Relaxed structures: SrCaAuN

In SrCaAuN, one Ca atom in 8 was replaced by Mg, Ba or Pb. All runs used one cell of 32 atoms, in which the atoms and the lattice relaxed.

SrCaAuN (P21/m), relaxed in r2SCAN:
{"group": "P2_1/m", "cell": {"a": 3.697, "b": 4.943, "c": 9.669, "beta": 101.02}, "sites": [["Au", "2e", 0.4588, 0.25, 0.917], ["Ca", "2e", 0.2804, 0.25, 0.5607], ["N", "2e", 0.3022, 0.75, 0.6044], ["Sr", "2e", 0.1043, 0.25, 0.2086]]}

SrCaAuN (P21/m), relaxed in PBEsol:
{"group": "P2_1/m", "cell": {"a": 3.653, "b": 4.902, "c": 9.551, "beta": 101.03}, "sites": [["Au", "2e", 0.4588, 0.75, 0.919], ["Ca", "2e", 0.2813, 0.75, 0.5627], ["N", "2e", 0.3023, 0.25, 0.6044], ["Sr", "2e", 0.1037, 0.75, 0.2075]]}

SrCaAuN (P21/m), relaxed in r2SCAN+rVV10:
{"group": "P2_1/m", "cell": {"a": 3.677, "b": 4.924, "c": 9.588, "beta": 101.05}, "sites": [["Au", "2e", 0.4584, 0.25, 0.9165], ["Ca", "2e", 0.281, 0.25, 0.562], ["N", "2e", 0.3024, 0.75, 0.6048], ["Sr", "2e", 0.1037, 0.25, 0.2074]]}

SrCaAuN (P21/m), relaxed in PBE0:
{"group": "P2_1/m", "cell": {"a": 3.697, "b": 4.942, "c": 9.798, "beta": 100.87}, "sites": [["Au", "2e", 0.46, 0.25, 0.9202], ["Ca", "2e", 0.2793, 0.25, 0.5585], ["N", "2e", 0.3025, 0.75, 0.6049], ["Sr", "2e", 0.1062, 0.25, 0.2124]]}

SrCaAuN (started in P21/m), relaxed in HSE06:
{"group": "Cmcm", "cell": {"a": 3.699, "b": 19.226, "c": 4.942}, "sites": [["Au", "4c", 0, 0.4602, 0.75], ["Ca", "4c", 0, 0.2794, 0.75], ["N", "4c", 0, 0.3023, 0.25], ["Sr", "4c", 0, 0.1062, 0.75]]}

Mg substituting for Ca in SrCaAuN (P21/m), 1 in 8, relaxed in r2SCAN:
32
Lattice="7.3443 -0.001 4.8723 7.3443 -0.001 -4.8723 1.8347 9.5655 4.8723" pbc="T T T"
Sr 7.332 2.033 -1.218
Sr 11.027 2.016 -1.218
N 9.201 3.817 -1.218
Ca 7.342 5.38 -1.218
Au 1.801 0.797 1.19
Au 5.534 0.787 1.222
Au 9.145 0.796 1.246
Au 12.878 0.786 1.215
Ca 5.492 4.222 1.179
N 7.343 5.794 1.216
Ca 9.195 4.22 1.257
Ca 12.836 4.221 1.257
Sr 9.194 7.543 1.319
N 11.018 5.751 1.408
Sr 7.351 2.046 3.654
Sr 11.007 1.975 3.654
N 5.489 3.831 3.654
N 9.228 3.791 3.654
N 12.8 3.78 3.654
Mg 11.016 5.1 3.654
Ca 3.672 5.387 3.654
Ca 7.343 5.387 3.654
Au 3.646 8.704 3.654
Au 7.249 8.769 3.654
Au 14.827 8.773 3.654
Au 11.012 8.888 3.654
N 11.018 5.751 5.901
Sr 9.194 7.543 5.989
Sr 12.84 7.554 5.991
Ca 9.195 4.22 6.051
N 7.343 5.794 6.092
Sr 5.495 7.555 6.19

Mg substituting for Ca in SrCaAuN (P21/m), 1 in 8, relaxed in PBEsol:
32
Lattice="7.2596 -0.0003 4.8385 7.2596 -0.0003 -4.8385 1.8146 9.4364 4.8385" pbc="T T T"
Sr 7.249 1.99 -1.21
Sr 10.901 1.973 -1.21
N 5.401 3.729 -1.21
N 9.095 3.764 -1.21
Ca 7.26 5.326 -1.21
Au 1.782 0.769 1.189
Au 5.476 0.76 1.211
Au 9.041 0.768 1.231
Au 12.735 0.759 1.208
Ca 5.431 4.146 1.173
Ca 9.089 4.144 1.246
Ca 12.69 4.146 1.246
N 7.258 5.717 1.208
Sr 9.087 7.455 1.309
N 10.892 5.676 1.381
Sr 10.879 1.945 3.629
Sr 7.266 2.009 3.629
N 9.114 3.741 3.629
N 5.426 3.777 3.629
Mg 10.89 5.067 3.629
Ca 3.629 5.333 3.629
Ca 7.257 5.335 3.629
Au 3.587 8.621 3.629
Au 7.153 8.669 3.629
Au 14.677 8.673 3.629
Au 10.883 8.754 3.629
N 10.892 5.676 5.877
Sr 9.087 7.455 5.949
Ca 9.089 4.144 6.012
Sr 12.694 7.469 5.954
N 7.258 5.717 6.05
Sr 5.434 7.47 6.142

Mg substituting for Ca in SrCaAuN (P21/m), 1 in 8, relaxed in r2SCAN+rVV10:
32
Lattice="7.3048 -0.0006 4.8563 7.3048 -0.0006 -4.8563 1.8255 9.4785 4.8563" pbc="T T T"
Sr 7.293 2.002 -1.214
Sr 10.968 1.983 -1.214
N 9.151 3.779 -1.214
Ca 7.3 5.343 -1.214
Au 1.794 0.794 1.191
Au 5.506 0.784 1.217
Au 9.098 0.793 1.238
Au 12.811 0.783 1.211
Ca 5.464 4.171 1.178
N 7.303 5.745 1.212
Ca 9.145 4.169 1.25
Ca 12.769 4.17 1.251
Sr 9.145 7.487 1.314
N 10.959 5.703 1.4
Sr 10.948 1.947 3.642
Sr 7.312 2.017 3.642
N 12.732 3.744 3.642
N 5.46 3.792 3.642
N 9.178 3.756 3.642
Mg 10.957 5.067 3.642
Ca 3.652 5.351 3.642
Ca 7.307 5.351 3.642
Au 3.619 8.631 3.642
Au 7.207 8.687 3.642
Au 14.753 8.691 3.642
Au 10.951 8.791 3.642
N 10.959 5.703 5.885
Ca 9.145 4.169 6.034
Sr 9.145 7.487 5.97
Sr 12.771 7.5 5.974
N 7.303 5.745 6.072
Sr 5.466 7.5 6.167

Mg substituting for Ca in SrCaAuN (P21/m), 1 in 8, relaxed in PBE0:
32
Lattice="7.3392 -0.0018 4.8754 7.3392 -0.0018 -4.8754 1.8325 9.6916 4.8754" pbc="T T T"
Sr 7.327 2.094 -1.219
Sr 11.019 2.078 -1.219
N 9.193 3.862 -1.219
Ca 7.343 5.432 -1.219
Au 1.796 0.783 1.189
Au 5.528 0.772 1.222
Au 9.136 0.781 1.249
Au 12.867 0.77 1.216
Ca 5.486 4.298 1.176
N 7.337 5.873 1.217
Ca 9.19 4.295 1.261
Ca 12.825 4.296 1.261
Sr 9.187 7.605 1.329
N 11.009 5.829 1.407
Sr 10.999 2.038 3.657
Sr 7.345 2.109 3.657
N 9.221 3.839 3.657
N 12.792 3.827 3.657
N 5.485 3.876 3.657
Mg 11.008 5.149 3.657
Ca 3.669 5.436 3.657
Ca 7.332 5.44 3.657
Au 3.645 8.839 3.657
Au 7.217 8.907 3.657
Au 14.844 8.911 3.657
Au 11.008 9.033 3.657
N 11.009 5.829 5.906
Sr 9.187 7.605 5.984
Sr 12.83 7.615 5.986
Ca 9.19 4.295 6.052
N 7.337 5.873 6.096
Sr 5.491 7.616 6.202

Mg substituting for Ca in SrCaAuN (P21/m), 1 in 8, relaxed in HSE06:
32
Lattice="7.3434 -0.0016 4.8757 7.3434 -0.0016 -4.8757 1.8338 9.6831 4.8757" pbc="T T T"
Sr 7.331 2.091 -1.219
Sr 11.025 2.075 -1.219
N 9.199 3.86 -1.219
Ca 7.347 5.43 -1.219
Au 1.798 0.779 1.189
Au 5.532 0.768 1.222
Au 9.141 0.778 1.249
Au 12.876 0.767 1.216
Ca 5.489 4.292 1.176
N 7.342 5.867 1.217
Ca 9.195 4.289 1.261
Ca 12.832 4.29 1.262
Sr 9.193 7.6 1.329
N 11.016 5.823 1.408
Sr 11.005 2.035 3.657
Sr 7.349 2.106 3.657
N 9.227 3.837 3.657
N 12.799 3.825 3.657
N 5.488 3.874 3.657
Mg 11.014 5.146 3.657
Ca 3.671 5.434 3.657
Ca 7.336 5.438 3.657
Au 3.645 8.834 3.657
Au 7.225 8.902 3.657
Au 14.849 8.907 3.657
Au 11.013 9.029 3.657
N 11.016 5.823 5.905
Sr 9.193 7.6 5.984
Sr 12.837 7.61 5.987
Ca 9.195 4.289 6.052
N 7.342 5.867 6.097
Sr 5.494 7.612 6.202

Ba substituting for Ca in SrCaAuN (P21/m), 1 in 8, relaxed in r2SCAN:
32
Lattice="7.3915 0.0003 5.0317 7.3915 0.0003 -5.0317 1.8482 9.5212 5.0317" pbc="T T T"
Sr 7.394 1.962 -1.258
Sr 11.085 1.979 -1.258
N 5.579 3.722 -1.258
N 9.216 3.738 -1.258
Ca 7.388 5.31 -1.258
N 11.088 5.803 1.076
Ca 9.228 4.169 1.212
Ca 12.947 4.171 1.211
Sr 9.227 7.553 1.162
Au 1.874 0.795 1.25
Au 5.524 0.784 1.256
Au 9.266 0.795 1.266
Au 12.916 0.785 1.26
Ca 5.555 4.171 1.304
N 7.393 5.728 1.26
N 3.697 5.802 1.44
Sr 5.557 7.545 1.355
Sr 7.386 1.937 3.774
Sr 11.09 1.973 3.774
N 5.565 3.729 3.774
N 9.2 3.713 3.774
Ca 3.695 5.296 3.774
Ca 7.394 5.298 3.774
Ba 11.081 5.56 3.774
Au 7.496 8.703 3.774
Au 14.655 8.698 3.774
Au 3.704 8.78 3.774
Au 11.099 8.856 3.774
Sr 5.557 7.545 6.192
Ca 9.228 4.169 6.336
N 7.393 5.728 6.288
Sr 9.227 7.553 6.386

Ba substituting for Ca in SrCaAuN (P21/m), 1 in 8, relaxed in PBEsol:
32
Lattice="7.3124 0.0014 4.9788 7.3124 0.0014 -4.9788 1.8298 9.4026 4.9788" pbc="T T T"
Sr 7.315 1.931 -1.245
Sr 10.965 1.949 -1.245
N 5.514 3.686 -1.245
N 9.116 3.696 -1.245
Ca 7.31 5.27 -1.245
N 10.973 5.732 1.073
Au 1.865 0.76 1.236
Au 5.462 0.754 1.244
Au 12.775 0.755 1.245
Ca 9.13 4.099 1.202
Ca 12.811 4.101 1.203
N 7.319 5.656 1.247
Sr 9.131 7.473 1.156
Au 9.177 0.761 1.253
Ca 5.498 4.1 1.287
Sr 5.501 7.46 1.335
N 3.66 5.731 1.417
Sr 7.305 1.902 3.734
Sr 10.973 1.935 3.734
N 5.506 3.687 3.734
N 9.104 3.67 3.734
Ca 3.655 5.25 3.734
Ca 7.314 5.256 3.734
Ba 10.957 5.503 3.734
Au 7.412 8.626 3.734
Au 14.492 8.623 3.734
Au 3.663 8.677 3.734
Au 10.979 8.753 3.734
Sr 5.501 7.46 6.133
N 7.319 5.656 6.221
Ca 9.13 4.099 6.266
Sr 9.131 7.473 6.312

Ba substituting for Ca in SrCaAuN (P21/m), 1 in 8, relaxed in r2SCAN+rVV10:
32
Lattice="7.3495 0.0007 5.0087 7.3495 0.0007 -5.0087 1.8383 9.4454 5.0087" pbc="T T T"
Sr 7.353 1.936 -1.252
Sr 11.022 1.956 -1.252
N 5.545 3.691 -1.252
N 9.164 3.706 -1.252
Ca 7.349 5.283 -1.252
N 11.025 5.76 1.073
Au 1.864 0.791 1.243
Ca 9.176 4.124 1.209
Ca 12.873 4.126 1.209
Sr 9.175 7.506 1.161
Au 5.489 0.784 1.25
Au 9.213 0.792 1.261
Au 12.838 0.784 1.254
Ca 5.524 4.125 1.295
N 7.352 5.687 1.254
Sr 5.527 7.496 1.345
N 3.675 5.76 1.431
Sr 7.343 1.908 3.757
Sr 11.028 1.944 3.757
N 5.534 3.696 3.757
N 9.149 3.678 3.757
Ca 3.675 5.265 3.757
Ca 7.351 5.269 3.757
Ba 11.016 5.525 3.757
Au 7.454 8.633 3.757
Au 14.569 8.628 3.757
Au 3.688 8.698 3.757
Au 11.044 8.785 3.757
Sr 5.527 7.496 6.168
Ca 9.176 4.124 6.304
N 7.352 5.687 6.259
Sr 9.175 7.506 6.352

Ba substituting for Ca in SrCaAuN (P21/m), 1 in 8, relaxed in PBE0:
32
Lattice="7.4049 0 5.0277 7.4049 0 -5.0277 1.8512 9.6391 5.0277" pbc="T T T"
Sr 7.409 2.021 -1.257
Sr 11.103 2.037 -1.257
N 5.586 3.772 -1.257
N 9.235 3.781 -1.257
Ca 7.4 5.353 -1.257
N 11.107 5.876 1.078
Ca 9.243 4.241 1.211
Ca 12.972 4.242 1.211
Sr 9.241 7.61 1.156
Au 1.878 0.765 1.251
Au 5.533 0.762 1.255
Au 9.283 0.765 1.263
Au 12.938 0.762 1.259
Ca 5.567 4.242 1.303
N 7.406 5.802 1.258
N 3.703 5.876 1.436
Sr 5.57 7.603 1.358
Sr 7.399 2 3.771
Sr 11.11 2.041 3.771
N 5.573 3.773 3.771
N 9.221 3.764 3.771
Ca 3.702 5.345 3.771
Ca 7.409 5.342 3.771
Ba 11.103 5.613 3.771
Au 7.523 8.844 3.771
Au 14.668 8.84 3.771
Au 3.712 8.926 3.771
Au 11.117 8.97 3.771
Sr 5.57 7.603 6.183
Ca 9.243 4.241 6.33
N 7.406 5.802 6.283
Sr 9.241 7.61 6.385

Ba substituting for Ca in SrCaAuN (P21/m), 1 in 8, relaxed in HSE06:
32
Lattice="7.4089 0.0001 5.0276 7.4089 0.0001 -5.0276 1.8523 9.6304 5.0276" pbc="T T T"
Sr 7.413 2.018 -1.257
Sr 11.109 2.034 -1.257
N 5.589 3.77 -1.257
N 9.24 3.779 -1.257
Ca 7.404 5.351 -1.257
N 11.113 5.87 1.079
Ca 9.248 4.235 1.211
Ca 12.979 4.235 1.211
Sr 9.246 7.605 1.158
Au 1.878 0.762 1.251
Au 5.536 0.759 1.255
Au 9.287 0.762 1.263
Au 12.945 0.759 1.259
Ca 5.57 4.235 1.303
N 7.41 5.796 1.258
N 3.705 5.869 1.434
Sr 5.573 7.598 1.357
Sr 7.404 1.997 3.771
Sr 11.116 2.036 3.771
N 5.576 3.771 3.771
N 9.226 3.762 3.771
Ca 3.704 5.343 3.771
Ca 7.414 5.341 3.771
Ba 11.109 5.608 3.771
Au 7.523 8.84 3.771
Au 14.68 8.836 3.771
Au 3.714 8.918 3.771
Au 11.124 8.966 3.771
Sr 5.573 7.598 6.184
Ca 9.248 4.235 6.33
N 7.41 5.796 6.283
Sr 9.246 7.605 6.384

Pb substituting for Ca in SrCaAuN (P21/m), 1 in 8, spin-polarized, relaxed in r2SCAN:
32
Lattice="7.4214 0.0005 4.9249 7.4214 0.0005 -4.9249 1.856 9.4265 4.9249" pbc="T T T"
Sr 11.134 1.948 -1.231
Sr 7.416 1.963 -1.231
N 9.25 3.751 -1.231
Ca 7.417 5.343 -1.231
Au 1.835 0.791 1.218
Au 5.586 0.801 1.234
Au 9.256 0.791 1.245
Au 13.007 0.802 1.228
Ca 9.262 4.109 1.213
Ca 13.003 4.111 1.212
N 11.134 5.625 1.182
N 7.421 5.683 1.228
Ca 5.582 4.11 1.25
N 3.713 5.624 1.281
Sr 9.274 7.467 1.291
Sr 11.123 1.926 3.694
Sr 7.434 1.969 3.694
N 5.597 3.756 3.694
N 9.35 3.769 3.694
N 12.912 3.758 3.694
Ca 3.711 5.293 3.694
Ca 7.425 5.349 3.694
Pb 11.135 5.284 3.694
Au 3.686 8.592 3.694
Au 7.377 8.641 3.694
Au 11.119 8.718 3.694
Au 14.925 8.652 3.694
Sr 9.274 7.467 6.096
Sr 12.991 7.477 6.099
Ca 9.263 4.109 6.175
N 7.421 5.683 6.159
Sr 5.57 7.476 6.213

Pb substituting for Ca in SrCaAuN (P21/m), 1 in 8, spin-polarized, relaxed in PBEsol:
32
Lattice="7.3294 0 4.8906 7.3294 0 -4.8906 1.8324 9.3141 4.8906" pbc="T T T"
Sr 7.32 1.931 -1.223
Sr 10.996 1.916 -1.223
N 9.132 3.701 -1.223
Ca 7.327 5.295 -1.223
Au 1.813 0.757 1.219
Au 5.517 0.769 1.226
Au 9.142 0.757 1.226
Au 12.847 0.769 1.22
Ca 5.509 4.048 1.242
Ca 9.151 4.048 1.203
Ca 12.838 4.048 1.203
N 7.328 5.618 1.22
N 10.995 5.557 1.162
N 3.666 5.557 1.283
Sr 9.162 7.382 1.281
Sr 7.345 1.942 3.668
Sr 10.985 1.904 3.668
N 5.532 3.704 3.668
N 9.227 3.727 3.668
N 12.758 3.717 3.668
Ca 3.667 5.249 3.668
Ca 7.329 5.301 3.668
Pb 10.997 5.252 3.668
Au 3.635 8.525 3.668
Au 7.277 8.561 3.668
Au 10.975 8.592 3.668
Au 14.754 8.568 3.668
Ca 9.151 4.048 6.133
N 7.328 5.618 6.116
Sr 9.162 7.382 6.055
Sr 12.827 7.393 6.056
Sr 5.497 7.393 6.17

Pb substituting for Ca in SrCaAuN (P21/m), 1 in 8, spin-polarized, relaxed in r2SCAN+rVV10:
32
Lattice="7.3785 0.0002 4.9087 7.3785 0.0002 -4.9087 1.8449 9.3482 4.9087" pbc="T T T"
Sr 7.37 1.938 -1.227
Sr 11.07 1.925 -1.227
N 9.195 3.716 -1.227
Ca 7.373 5.311 -1.227
Au 1.827 0.786 1.216
Au 5.552 0.797 1.231
Au 9.205 0.786 1.238
Au 12.93 0.797 1.224
Ca 5.549 4.063 1.247
Ca 9.209 4.063 1.208
Ca 12.927 4.063 1.207
N 7.377 5.64 1.224
N 11.069 5.578 1.177
N 3.691 5.577 1.277
Sr 9.222 7.412 1.288
Sr 7.395 1.946 3.682
Sr 11.057 1.902 3.682
N 5.567 3.721 3.682
N 9.296 3.739 3.682
N 12.837 3.727 3.682
Ca 3.691 5.267 3.682
Ca 7.383 5.317 3.682
Pb 11.07 5.255 3.682
Au 3.661 8.517 3.682
Au 7.328 8.567 3.682
Au 11.052 8.63 3.682
Au 14.846 8.577 3.682
N 7.377 5.64 6.139
Sr 9.222 7.412 6.075
Sr 12.914 7.422 6.077
Ca 9.209 4.063 6.155
Sr 5.536 7.422 6.195
